Relaxed structures from a DFT study of Sn on B's site in BAs (F-43m)

They can include metastable forms, forms that only their symmetry keeps from distorting, and reference structures, such as a clean host or a free molecule. Many lattices were held, and may come from another functional. Learned potentials proposed many of the starting structures, and made any amorphous part.

A supercell with the defect (108 As, 107 B and 1 Sn atoms, charge +1), relaxed in r2SCAN:
216
Lattice="0 14.3535 0 -14.3535 0 0 0 0 14.3535" pbc="T T T"
B -9.558 0 0
B -4.795 0 0
B -7.177 2.396 0
B -2.458 2.458 0.002
B -4.811 4.811 0.003
B 0 4.796 0
B -11.958 7.177 0
B -7.177 7.177 0
B -2.396 7.177 0
B -9.543 9.543 0.003
B 0 9.558 0
B -11.895 11.896 0.002
B -7.177 11.958 0
Sn -0.002 14.351 0.002
As -8.368 1.198 1.199
As -3.604 1.196 1.196
As -10.719 3.635 1.198
As -5.986 3.593 1.198
As -1.196 3.603 1.196
As -13.155 5.986 1.199
As -8.362 5.992 1.198
As -3.594 5.985 1.198
As -10.76 8.368 1.198
As -5.993 8.361 1.198
As -1.199 8.367 1.199
As -13.158 10.75 1.196
As -3.636 10.717 1.199
As -8.368 10.759 1.198
As -10.75 13.157 1.196
As -5.987 13.155 1.199
As -12.951 1.403 1.401
As -1.407 12.947 1.407
B -7.177 0 2.396
B -9.556 2.398 2.398
B -4.789 2.396 2.396
B -11.955 4.798 2.398
B -7.176 4.788 2.396
B -2.396 4.79 2.396
B -9.565 7.178 2.396
B -4.788 7.176 2.396
B 0 7.177 2.396
B -11.957 9.564 2.396
B -7.178 9.565 2.396
B -2.398 9.555 2.398
B -9.564 11.958 2.396
B -4.798 11.955 2.398
B -2.458 0.002 2.459
B -0.002 2.458 2.458
B -14.352 11.895 2.458
B -11.896 14.352 2.458
As -10.719 1.198 3.635
As -5.986 1.197 3.594
As -1.196 1.196 3.604
As -13.156 3.635 3.635
As -8.368 3.594 3.595
As -3.59 3.589 3.59
As -10.759 5.986 3.595
As -5.981 5.98 3.592
As -1.198 5.985 3.594
As -13.156 8.367 3.594
As -8.373 8.372 3.591
As -3.595 8.367 3.595
As -1.199 10.717 3.636
As -10.764 10.764 3.59
As -5.987 10.758 3.595
As -13.158 13.157 3.604
As -8.368 13.155 3.594
As -3.636 13.154 3.636
B -4.811 0.003 4.811
B 0 0 4.796
B -11.956 2.398 4.797
B -7.176 2.396 4.788
B -2.396 2.396 4.79
B -9.567 4.787 4.786
B -4.786 4.786 4.786
B -0.003 4.811 4.811
B -11.958 7.178 4.788
B -7.177 7.177 4.786
B -2.396 7.176 4.788
B -14.351 9.542 4.811
B -9.568 9.568 4.786
B -4.787 9.567 4.787
B -11.958 11.958 4.789
B -7.178 11.958 4.788
B -2.398 11.955 4.798
B -9.543 14.351 4.81
As -13.156 1.198 5.987
As -8.362 1.197 5.992
As -3.594 1.197 5.986
As -10.759 3.594 5.986
As -5.981 3.591 5.981
As -1.198 3.593 5.986
As -13.156 5.991 5.992
As -8.372 5.982 5.982
As -3.592 5.98 5.981
As -10.763 8.372 5.981
As -5.983 8.371 5.983
As -1.198 8.361 5.992
As -13.156 10.76 5.986
As -8.373 10.762 5.981
As -3.595 10.758 5.987
As -10.76 13.156 5.986
As -5.992 13.155 5.992
As -1.199 13.155 5.987
B -11.958 0 7.177
B -7.177 0 7.177
B -2.396 0 7.177
B -9.565 2.396 7.177
B -4.788 2.396 7.176
B 0 2.396 7.177
B -11.957 4.789 7.178
B -7.177 4.786 7.177
B -2.396 4.788 7.176
B -9.567 7.177 7.176
B -4.786 7.177 7.177
B 0 7.177 7.177
B -11.958 9.565 7.176
B -7.177 9.568 7.177
B -2.396 9.565 7.178
B -9.565 11.958 7.176
B -4.788 11.958 7.178
B 0 11.958 7.177
As -10.76 1.197 8.368
As -5.992 1.197 8.362
As -1.199 1.198 8.367
As -13.156 3.593 8.368
As -8.373 3.591 8.373
As -3.595 3.594 8.368
As -10.763 5.981 8.373
As -5.983 5.982 8.372
As -1.198 5.992 8.362
As -13.156 8.361 8.362
As -8.372 8.371 8.372
As -3.592 8.372 8.373
As -10.759 10.759 8.368
As -5.981 10.762 8.373
As -1.198 10.759 8.368
As -13.155 13.155 8.368
As -8.362 13.155 8.362
As -3.594 13.155 8.368
B -9.542 0.003 9.542
B -14.35 4.811 9.542
B -0.003 9.543 9.542
B -4.811 14.351 9.543
B 0 0 9.558
B -11.957 2.397 9.563
B -7.177 2.396 9.565
B -2.398 2.398 9.556
B -9.567 4.786 9.567
B -4.787 4.787 9.567
B -11.957 7.176 9.565
B -7.177 7.177 9.567
B -2.396 7.178 9.565
B -9.567 9.567 9.567
B -4.786 9.568 9.568
B -11.955 11.956 9.556
B -7.176 11.958 9.565
B -2.396 11.958 9.564
As -13.157 1.196 10.75
As -3.635 1.198 10.719
As -1.198 3.635 10.719
As -13.156 10.718 10.719
As -10.719 13.155 10.719
As -8.368 1.197 10.76
As -10.764 3.59 10.764
As -5.986 3.594 10.759
As -13.156 5.986 10.76
As -8.373 5.981 10.763
As -3.595 5.986 10.759
As -10.759 8.367 10.759
As -5.981 8.372 10.763
As -1.198 8.368 10.76
As -8.368 10.759 10.759
As -3.59 10.764 10.764
As -5.986 13.156 10.76
As -1.196 13.157 10.75
B -11.895 0.004 11.895
B -14.349 2.458 11.895
B -0.002 11.896 11.895
B -2.458 14.352 11.895
B -7.176 0 11.958
B -9.563 2.397 11.957
B -4.797 2.398 11.956
B -11.957 4.79 11.957
B -7.177 4.789 11.957
B -2.398 4.798 11.956
B -9.565 7.176 11.958
B -4.788 7.178 11.958
B 0 7.177 11.958
B -11.956 9.556 11.955
B -7.176 9.565 11.958
B -2.396 9.564 11.958
B -9.556 11.956 11.956
B -4.789 11.958 11.958
As -1.401 1.403 12.951
As -12.95 12.952 12.95
As -10.75 1.196 13.157
As -5.987 1.198 13.156
As -13.157 3.604 13.157
As -8.368 3.593 13.156
As -3.635 3.635 13.156
As -10.76 5.986 13.156
As -5.992 5.991 13.156
As -1.199 5.986 13.155
As -13.156 8.367 13.156
As -8.362 8.361 13.156
As -3.594 8.367 13.156
As -10.719 10.718 13.156
As -1.196 10.75 13.158
As -5.986 10.76 13.156
As -8.368 13.155 13.155
As -3.604 13.157 13.158
B -11.895 2.458 14.349
B -9.542 4.811 14.35
B -4.811 9.542 14.351
B -2.459 11.895 14.352
